Crystal record: La3Sb2Te (P63/mmc)

This crystal was modelled from Sc3Sb2Te (P63/mmc; itself a constructed crystal) by replacing Sc by La.

r2SCAN: meta-GGA DFT (VASP), gave the structure
PBEsol: plane-wave DFT (VASP), relaxed for itself
PET-MAD-S 1.6: machine-learned potential, relaxed for itself

Computing times, on virtual CPUs of a shared Intel Xeon server
Method | k-points | One run
r2SCAN (VASP) | 9×9×2 | 13 min on 8 CPUs
PBEsol (VASP) | 9×9×2 | 4.7 min on 6 CPUs
PET-MAD-S 1.6 | n/a | under 1 s on 1 CPU
One run is the wall time to compute the 12-atom cell from scratch, at fixed geometry with those k-points, plus any analysis of its bands, orbitals and charges, which differs between methods.

The density of states is a broadened average over interpolated bands, and can be 20% or more from the value at the Fermi level itself.

Property | r2SCAN | PBEsol | PET-MAD-S 1.6
Formation energy (eV/atom) | −1.656 | −1.375 | −1.660
Volume per atom (Å³) | 35.32 | 33.71 | 35.25
Bulk modulus (GPa) | n/a | n/a | 51
Density of states within 0.4 eV of E_F (states/eV per atom) | 0.40 | 0.40 | n/a

It has no band gap in r2SCAN, and the states at the Fermi level are mainly La d.

At 0 K, PET-MAD-S 1.6 finds no imaginary vibration in a supercell of 48 atoms.

The crystal is hexagonal, P63/mmc (No. 194), with a = 4.607 Å, c = 23.055 Å. Its sites are La 2a (0, 0, 0), 4f (1/3, 2/3, 0.1590); Sb 4f (2/3, 1/3, 0.0826); Te 2b (0, 0, 1/4).